Relaxed structures from a DFT study of an O vacancy holding one H in amorphous In-Ga-Zn oxide (In:Ga:Zn = 2:3:1)

They can include metastable forms and reference structures, such as a clean host or a free molecule. Learned potentials proposed many of the starting structures, and made any amorphous part.

A periodic cell (Ga36HIn24O101Zn12, charge +1), relaxed in r2SCAN:
174
Lattice="12.983 0 0 0 12.983 0 0 0 12.983" pbc="T T T"
O 0.033 4.289 0.063
Ga 8.842 4.367 0.098
O 10.272 5.548 0.053
O 2.803 11.685 0.085
In 2.029 9.721 0.222
Ga 4.762 12.109 0.211
O 5.339 10.065 0.512
Ga 9.857 8.95 0.591
O 6.529 12.382 0.665
In 7.577 1.133 0.777
Ga 4.898 3.405 0.797
Ga 6.179 6.317 0.789
Zn 1.714 3.465 0.934
Ga 11.861 5.393 0.964
O 12.587 7.113 1.015
O 0.147 12.489 1.033
Zn 7.221 10.659 1.05
O 4.14 0.443 1.415
O 8.734 3.048 1.393
O 11.264 9.697 1.538
In 2.086 0.008 1.598
O 11.679 2.423 1.579
O 5.734 4.827 1.735
O 3.14 8.834 1.773
O 9.317 0.254 1.932
In 2.259 6.883 1.899
O 6.328 7.694 1.943
O 9.198 8.013 2.049
Ga 4.942 8.911 1.961
O 0.729 9.816 2.075
Ga 10.089 1.928 2.176
Zn 11.979 11.426 2.223
O 1.558 1.922 2.329
O 1.766 4.875 2.294
O 4.177 2.895 2.414
Ga 12.383 8.401 2.359
O 6.779 1.741 2.731
Ga 5.054 1.163 2.847
O 11.655 5.266 2.787
Ga 12.768 1.894 2.923
O 7.838 10.65 2.954
O 3.765 6.592 3.342
Ga 9.076 12.048 3.311
In 7.782 3.46 3.417
O 0.757 7.334 3.394
Ga 9.534 9.18 3.437
O 2.465 11.865 3.416
O 12.181 0.26 3.523
In 4.532 4.692 3.514
Ga 0.386 5.093 3.466
O 8.46 5.415 3.504
Zn 7.356 7.032 3.467
Ga 1.65 10.219 3.582
O 5.186 9.391 3.729
O 10.392 10.833 3.769
O 5.398 12.251 3.771
O 9.661 2.435 3.905
In 10.267 6.264 4.045
O 11.221 8.226 3.977
Ga 6.358 10.748 4.087
Zn 2.308 2.383 4.181
O 0.169 3.289 4.199
O 4.02 1.246 4.466
Ga 3.773 12.367 4.637
O 8.544 8.141 4.697
O 6.154 3.916 4.782
O 0.267 10.735 4.8
O 8.522 12.888 4.843
In 4.23 7.884 4.931
O 2.383 9.096 4.869
O 6.031 6.651 5.016
O 3.38 3.836 5.096
Ga 1.17 7.452 5.234
Ga 9.684 1.271 5.332
O 0.746 5.561 5.256
Zn 11.64 9.712 5.377
In 12.926 12.798 5.42
O 1.41 1.287 5.625
O 10.997 5.048 5.593
O 6.934 10.591 5.826
Ga 12.778 4.066 5.917
In 5.168 2.305 5.965
O 11.042 0.384 6.2
O 2.704 6.902 6.245
Ga 2.722 5.046 6.325
Ga 6.29 5.206 6.309
In 7.175 8.272 6.297
O 3.436 11.684 6.294
Ga 7.499 12.259 6.326
O 0.102 8.412 6.428
O 8.919 2.523 6.464
O 6.463 0.779 6.588
In 1.609 10.208 6.611
Ga 10.118 3.898 6.73
O 5.104 8.585 6.753
O 10.61 10.499 6.874
O 11.758 3.007 6.999
O 1.454 3.912 7.146
Ga 1.825 2.064 7.248
O 0.463 11.785 7.244
O 4.441 5.377 7.28
O 7.4 6.351 7.298
O 3.658 1.659 7.393
O 6.301 3.48 7.373
Ga 10.526 12.226 7.605
O 8.692 12.611 7.706
Zn 4.638 10.206 7.832
Ga 3.801 12.836 7.791
O 10.587 7.731 7.933
Ga 12.447 7.601 8.044
In 7.799 1.66 8.072
O 8.063 9.003 8.088
O 2.798 9.41 8.099
Ga 9.883 9.415 8.158
O 9.774 4.687 8.277
Zn 9.124 6.474 8.25
In 4.208 7.41 8.298
O 5.307 11.929 8.369
O 0.825 1.453 8.651
In 11.72 1.973 8.811
In 5.101 4.171 8.947
Ga 0.675 12.571 8.913
O 2.604 12.3 9.044
O 11.615 12.846 8.969
O 12.812 9.072 9.159
O 9.601 2.002 9.341
H 1.905 6.779 9.305
In 0.129 5.278 9.355
O 5.286 9.05 9.396
Ga 7.14 9.373 9.619
O 6.712 1.121 9.765
Zn 8.895 4.067 9.829
O 2.561 7.324 9.766
O 9.959 10.251 9.764
O 4.931 6.089 9.911
In 1.753 9.358 9.939
Ga 6.015 12.429 10.014
O 12.268 3.561 10.07
O 6.901 4.14 10.128
O 4.236 2.797 10.233
O 9.011 6.197 10.289
O 2.021 4.724 10.4
O 7.223 11.07 10.372
O 0.769 11.802 10.652
In 6.927 6.195 10.809
O 12.158 6.388 10.914
In 11.688 9.715 10.878
Zn 6.106 2.455 10.993
Zn 2.872 11.922 10.96
Ga 2.704 3.148 11.143
O 7.109 8.273 11.106
Ga 9.742 1.682 11.18
O 4.736 12.421 11.343
Ga 10.4 6.563 11.428
O 3.239 9.737 11.358
In 9.052 11.432 11.397
In 3.347 6.008 11.497
O 11.576 1.516 11.599
O 9.24 3.378 11.619
In 5.153 8.956 11.631
Ga 12.707 3.008 11.776
O 0.562 9.195 11.8
O 8.71 0.456 12.001
O 1.416 2.185 12.038
O 10.525 8.298 11.989
O 11.054 11.359 11.975
In 12.547 12.719 12.087
Zn 0.302 7.26 12.181
O 5.009 6.963 12.478
O 3.451 4.041 12.74
O 7.507 5.585 12.757
O 2.14 7.074 12.801
O 6.139 2.447 12.87
O 8.641 10.159 12.97

A periodic cell (Ga36HIn24O101Zn12, charge +1), relaxed in HSE06:
174
Lattice="12.983 0 0 0 12.983 0 0 0 12.983" pbc="T T T"
O 10.217 5.611 0.019
O 12.965 4.314 0.091
Ga 8.838 4.377 0.085
O 2.853 11.691 0.087
In 2.072 9.732 0.233
Ga 4.772 12.114 0.199
Ga 9.873 9.018 0.622
O 5.306 10.005 0.557
O 6.554 12.331 0.55
In 7.568 1.085 0.746
Ga 6.176 6.292 0.818
Ga 4.938 3.383 0.878
Zn 1.716 3.49 0.937
Ga 11.812 5.482 0.902
O 0.254 12.693 0.915
Zn 7.178 10.593 1.04
O 12.535 7.185 1.092
O 4.195 0.466 1.42
O 8.781 3.035 1.36
O 11.691 2.3 1.564
In 2.171 12.971 1.622
O 11.192 9.833 1.662
O 5.845 4.782 1.785
O 6.37 7.684 1.931
O 3.072 8.973 1.923
O 9.317 0.197 1.967
In 2.158 6.928 1.993
O 9.21 8.025 2.013
Ga 4.896 8.807 2.001
O 0.698 9.992 1.966
Zn 12.198 11.487 2.051
Ga 10.095 1.866 2.17
O 1.614 1.926 2.332
O 1.631 4.914 2.305
Ga 12.32 8.518 2.396
O 4.228 2.928 2.518
O 6.81 1.689 2.651
O 11.527 5.183 2.683
Ga 12.816 1.719 2.84
Ga 5.101 1.132 2.883
O 7.79 10.644 2.928
O 3.865 6.656 3.104
In 7.827 3.418 3.316
Ga 9.063 11.982 3.338
O 12.279 0.07 3.417
Ga 0.188 4.765 3.362
O 0.824 7.8 3.409
O 2.437 11.845 3.431
Zn 7.26 6.988 3.504
Ga 9.422 9.113 3.467
Ga 1.729 10.071 3.497
In 4.664 4.782 3.594
O 8.418 5.407 3.567
O 5.281 9.256 3.761
O 5.369 12.181 3.751
O 9.658 2.39 3.892
In 10.262 6.178 4.029
O 11.132 8.136 3.989
O 10.189 10.699 4.023
Zn 2.465 2.36 4.127
Ga 6.339 10.694 4.081
O 0.013 3.109 4.182
O 4.103 1.201 4.503
Ga 3.756 12.318 4.643
O 6.34 3.738 4.741
O 8.33 8.17 4.675
O 0.28 10.609 4.753
O 8.455 12.898 4.821
O 5.776 6.324 4.891
In 4.163 7.83 4.901
O 2.58 9.251 4.912
O 0.328 5.568 5.025
O 3.501 3.85 5.146
Ga 0.964 7.31 5.173
Ga 9.661 1.236 5.319
Zn 11.55 9.783 5.292
In 0.019 12.683 5.327
O 1.465 1.201 5.507
O 10.842 4.918 5.572
O 2.589 6.719 5.802
Ga 12.656 4 5.864
O 6.864 10.626 5.857
O 11.07 0.294 6.049
In 5.191 2.33 6.001
Ga 6.585 5.139 6.09
O 3.532 11.665 6.331
Ga 7.467 12.293 6.308
Ga 2.72 4.992 6.393
In 7.178 8.408 6.362
O 8.884 2.417 6.526
O 0.15 8.348 6.46
In 1.608 10.1 6.564
O 6.504 0.844 6.698
Ga 10.047 3.81 6.774
O 5.111 8.461 6.751
O 1.337 3.845 6.916
O 10.678 10.46 6.941
O 11.689 2.946 7.011
O 7.571 6.392 7.017
Ga 1.807 2.022 7.119
O 0.54 11.738 7.177
O 5.985 3.83 7.269
O 3.638 1.656 7.361
Ga 10.604 12.216 7.52
Zn 4.631 10.23 7.724
O 8.748 12.527 7.657
O 3.731 5.532 7.828
Ga 3.83 12.852 7.793
O 10.621 7.745 7.98
Ga 12.475 7.63 8.076
O 2.806 9.327 8.104
In 7.954 1.457 8.192
Zn 9.17 6.479 8.184
O 8.09 9.001 8.153
Ga 9.916 9.423 8.226
O 9.689 4.663 8.274
O 5.331 11.944 8.382
In 4.194 7.517 8.462
O 0.86 1.431 8.561
In 11.796 1.98 8.838
Ga 0.722 12.551 8.835
O 11.671 12.854 8.88
In 5.004 4.354 8.998
O 2.631 12.278 9.024
O 12.824 9.101 9.184
O 9.672 1.972 9.372
In 0.142 5.38 9.432
O 5.311 9.155 9.394
H 2.153 6.615 9.537
Ga 7.153 9.433 9.667
O 6.751 1.122 9.823
Zn 8.854 4.083 9.837
O 9.968 10.244 9.832
In 1.754 9.362 9.95
O 12.361 3.599 10.04
O 2.582 7.363 9.968
Ga 6.016 12.434 10.03
O 6.88 4.185 10.076
O 5.019 6.227 10.051
O 4.24 2.894 10.245
O 9.025 6.272 10.258
O 7.284 11.132 10.374
O 2.025 4.833 10.544
O 0.782 11.818 10.594
In 6.986 6.234 10.821
In 11.721 9.785 10.896
Zn 2.888 11.922 10.942
Zn 6.092 2.525 10.976
O 12.158 6.407 11.009
O 7.083 8.314 11.138
Ga 9.796 1.722 11.212
Ga 2.748 3.239 11.197
O 4.732 12.436 11.334
Ga 10.383 6.651 11.425
O 3.247 9.745 11.358
In 9.085 11.47 11.44
O 11.639 1.571 11.524
O 9.259 3.411 11.601
In 3.344 6.082 11.667
In 5.145 8.958 11.663
Ga 12.746 3.074 11.762
O 0.577 9.262 11.811
O 8.79 0.491 12.038
O 10.591 8.362 12.04
O 11.104 11.435 11.978
In 12.607 12.786 12.001
O 1.448 2.276 12.052
Zn 0.27 7.368 12.253
O 4.94 7.037 12.634
O 7.47 5.561 12.739
O 3.492 4.075 12.825
O 6.141 2.448 12.868
O 2.106 7.186 12.922
O 8.658 10.198 12.978
